Relaxed crystal structures

PbTiO3 (P4mm), relaxed in LDA:
{"group": "P4mm", "cell": {"a": 3.854, "c": 4.055}, "sites": [["Pb", "1a", 0, 0, 0], ["Ti", "1b", 0.5, 0.5, 0.534], ["O", "1b", 0.5, 0.5, 0.0956], ["O", "2c", 0.5, 0, 0.6065]]}

BeTiO3 (R3c), relaxed in r2SCAN:
{"group": "R3c", "cell": {"a": 4.753, "c": 13.904}, "sites": [["Be", "6a", 0, 0, 0.265], ["Ti", "6a", 0, 0, 0.0199], ["O", "18b", 0.3279, -0.0013, 0.2634]]}

TiPN3 (Cc), relaxed in r2SCAN:
{"group": "Cc", "cell": {"a": 9.765, "b": 5.327, "c": 5.053, "beta": 87.99}, "sites": [["P", "4a", 0.17, 0.1695, 0.29], ["Ti", "4a", 0.8312, 0.212, 0.3419], ["N", "4a", 0.2308, 0.0468, 0.567], ["N", "4a", 0.7703, 0.103, 0.6996], ["N", "4a", 0.0129, 0.2234, 0.2958]]}

TiPN3 (Amm2), relaxed in r2SCAN:
{"group": "Amm2", "cell": {"a": 2.825, "b": 5.312, "c": 8.492}, "sites": [["Ti", "2a", 0, 0, 0], ["N", "2a", 0, 0, 0.2353], ["P", "2b", 0.5, 0, 0.3471], ["N", "4e", 0.5, 0.2547, 0.4486]]}

BeTiO3 (Amm2), relaxed in r2SCAN:
{"group": "Amm2", "cell": {"a": 2.822, "b": 5.175, "c": 8.019}, "sites": [["Ti", "2a", 0, 0, 0], ["O", "2a", 0, 0, 0.2243], ["Be", "2b", 0.5, 0, 0.3373], ["O", "4e", 0.5, 0.2605, 0.448]]}

TiPN3 (Cc), relaxed in r2SCAN:
{"group": "Cc", "cell": {"a": 9.235, "b": 5.731, "c": 5.042, "beta": 70.73}, "sites": [["Ti", "4a", 0.12, 0.607, 0.219], ["P", "4a", 0.9515, 0.1164, 0.3143], ["N", "4a", 0.0202, 0.0971, -0.0362], ["N", "4a", 0.0075, 0.357, 0.4198], ["N", "4a", 0.7678, 0.0852, 0.3999]]}

TiPN3 (Pmc21), relaxed in r2SCAN:
{"group": "Pmc2_1", "cell": {"a": 2.821, "b": 4.773, "c": 8.886}, "sites": [["Ti", "2a", 0, 0.6349, 0.038], ["P", "2b", 0.5, 0.128, 0.2292], ["N", "2a", 0, 0.9385, 0.1977], ["N", "2b", 0.5, 0.3879, 0.113], ["N", "2b", 0.5, 0.2332, 0.4005]]}

TiPN3 (P21), relaxed in r2SCAN:
{"group": "P2_1", "cell": {"a": 5.705, "b": 4.73, "c": 5.811, "beta": 121.81}, "sites": [["P", "2a", 0.3572, 0.28, 0.3367], ["Ti", "2a", 0.6869, 0.2753, 1.0026], ["N", "2a", 0.4347, 0.6216, 0.3691], ["N", "2a", 0.5734, 0.6664, 0.8885], ["N", "2a", 0.0447, 0.2249, 0.2386]]}
